Relaxed structures from a DFT study of an O vacancy near the interface of amorphous Y2O3 on amorphous SiO2

They can include metastable forms and reference structures, such as a clean host or a free molecule. Learned potentials proposed many of the starting structures, and made any amorphous part.

A reaction's end (HO129Si35Y40, charge +1), relaxed in HSE06:
205
Lattice="11 0 0 0 11 0 0 0 24.2653" pbc="T T T"
Y 1.2 0.931 0.014
Si 1.236 5.894 0.167
Y 9.053 6.667 0.4
O 10.387 2.265 0.541
O 10.78 5.273 0.527
Y 7.295 9.622 0.494
Si 4.26 0.858 0.655
O 1.285 7.429 0.715
O 6.951 7.533 0.675
O 8.712 0.241 1.03
O 2.39 5.171 1.045
O 5.647 0.21 1.113
Y 5.123 6.651 1.15
O 5.52 4.546 1.219
O 9.151 8.549 1.446
O 7.934 3.032 1.693
O 3.838 8.349 1.706
O 3.276 1.557 1.769
O 0.772 0.079 1.927
Y 3.741 3.722 2.06
Y 10.05 3.925 2.246
O 8.617 5.782 2.301
Y 7.136 1.066 2.657
O 6.88 9.63 2.66
Y 2.079 7.065 2.828
Y 10.137 9.962 2.774
O 5.543 2.653 3.101
Y 7.658 7.679 3.111
Y 6.922 4.396 3.195
O 5.891 6.42 3.28
Y 1.855 1.063 3.489
O 0.459 2.842 3.568
Y 4.793 9.416 3.615
O 3.317 5.163 3.652
O 0.532 5.764 3.838
O 0.749 8.633 3.765
O 8.879 0.495 3.98
O 8.784 3.797 4.365
O 9.038 8.722 4.431
O 3.313 10.733 4.448
O 6.055 0.353 4.498
O 3.382 7.913 4.472
O 2.925 2.518 4.922
Y 1.678 4.342 5.034
Y 10.463 7.216 5.006
Y 9.97 2.05 5.113
Y 5.055 2.172 5.154
Y 4.58 6.177 5.15
O 6.297 8.348 5.261
Y 7.589 10.184 5.348
O 0.675 0.36 5.353
O 6.01 4.277 5.383
Y 1.986 9.35 5.456
O 9.162 6.269 6.444
Y 7.956 4.454 6.509
O 2.946 5.489 6.515
O 0.494 3.019 6.563
O 8.392 2.214 6.688
O 0.677 7.917 6.687
Y 2.095 1.443 6.782
O 4.321 1.492 7.184
O 4.178 8.225 7.398
O 6.654 10.476 7.425
Y 6.366 7.932 7.474
O 2.175 10.38 7.608
O 6.626 5.83 7.962
Y 2.345 7.026 7.97
Y 10.995 9.962 8.292
Y 4.496 10.384 8.254
Y 7.713 1.182 8.412
Y 9.977 6.729 8.405
O 8.953 8.865 8.398
Y 10.884 3.259 8.635
O 9.066 4.505 8.628
O 0.837 5.349 8.732
Y 4.319 2.866 8.855
O 9.963 1.062 8.986
O 2.12 2.204 8.983
O 6.525 2.866 9.338
O 0.593 8.185 9.26
O 5.861 8.749 9.512
H 2.487 9.661 9.465
Y 7.251 4.917 9.824
O 4.609 1.029 9.906
O 3.146 9.736 10.184
O 8.579 6.853 10.339
O 2.764 7.01 10.294
Y 7.821 9.067 10.304
O 7.746 0.228 10.483
O 3.618 4.142 10.611
Y 1.641 5.209 10.694
Y 2.512 0.898 10.838
O 0.144 3.468 10.921
Y 9.869 0.716 11.146
O 5.516 5.952 11.079
Y 4.588 7.977 11.117
Y 1.207 8.524 11.253
Y 6.154 1.543 11.501
O 10.941 6.489 11.496
O 9.813 9.455 11.604
Si 4.665 4.728 11.738
Si 9.356 6.384 11.694
O 8.699 4.899 11.885
O 8.292 2.291 12.063
O 5.673 3.563 12.119
O 0.819 1.484 12.333
O 6.399 9.047 12.353
O 4.088 0.914 12.536
Si 0.452 3.037 12.459
O 3.09 8.477 12.751
Si 8.689 3.592 12.904
O 1.638 4.061 12.939
O 3.703 5.425 12.928
O 8.902 7.361 12.928
Si 9.53 8.854 13.084
O 10.204 3.35 13.427
O 0.015 8.687 13.728
Si 6.864 9.723 13.745
O 6.217 0.267 13.799
O 8.511 9.884 13.787
Si 2.389 5.198 13.851
Si 4.56 0.492 14.001
O 1.367 6.466 13.969
O 7.798 4.019 14.153
Si 3.463 8.638 14.309
O 4.103 10.073 14.566
Si 0.853 7.775 14.806
O 4.463 7.482 14.871
O 4.09 1.547 15.124
O 6.583 8.894 15.105
O 6.816 6.279 15.172
O 2.139 8.605 15.239
O 2.657 4.769 15.364
Si 7.334 4.789 15.48
Si 5.902 7.522 15.634
O 0.07 4.234 15.968
O 6.101 3.953 16.077
O 10.971 7.534 16.112
O 1.956 2.568 16.435
Si 1.621 4.131 16.438
Si 3.335 1.754 16.543
O 8.578 4.815 16.526
O 9.363 2.304 16.838
Si 9.813 3.851 16.923
O 2.863 0.399 17.269
O 6.859 1.688 17.286
O 5.757 7.48 17.261
O 4.347 2.632 17.434
Si 5.899 3.013 17.36
Si 10.581 7.896 17.644
O 9.085 8.486 17.626
Si 8.374 1.557 17.885
O 1.723 4.903 17.86
O 4.167 9.347 17.986
O 8.927 0.067 18.107
O 6.79 9.691 18.092
Si 5.569 8.672 18.355
O 0.523 8.948 18.429
O 10.328 4.051 18.455
O 10.667 6.547 18.482
Si 8.337 9.624 18.488
Si 3.429 10.652 18.571
O 6.328 3.841 18.683
Si 0.424 5.174 18.822
O 4.454 0.678 19.274
O 8.35 2.292 19.329
O 2.374 10.164 19.686
Si 7.153 3.199 19.922
Si 1.1 9.21 19.926
O 5.596 8.41 19.958
O 8.486 9.252 20.067
O 0.873 5.227 20.356
Si 4.991 1.126 20.722
O 6.131 2.265 20.741
O 1.402 7.813 20.71
O 7.739 4.363 20.85
O 0.053 10.046 20.842
O 3.282 6.005 21.045
Si 1.708 6.297 21.238
O 8.374 6.886 21.327
O 5.661 10.805 21.325
Si 5.468 9.195 21.403
Si 8.296 8.491 21.46
O 3.76 1.752 21.552
O 5.87 6.061 21.627
Si 7.421 5.64 21.779
Si 4.382 5.762 22.206
O 4.188 8.839 22.208
O 6.904 8.872 22.22
Si 10.688 10.016 22.424
O 4.427 4.152 22.546
O 9.435 8.932 22.562
Si 3.666 2.74 22.83
O 1.316 6.085 22.787
O 10.189 0.442 23.044
O 8.004 1.849 23.345
O 7.77 5.25 23.303
O 0.994 9.761 23.285
O 2.242 2.712 23.485
O 4.046 6.6 23.52
Y 2.867 8.714 23.915
O 4.756 2.149 23.97
Y 6.802 3.401 24.109
O 3.277 10.886 24.133
Si 9.247 1.319 24.168
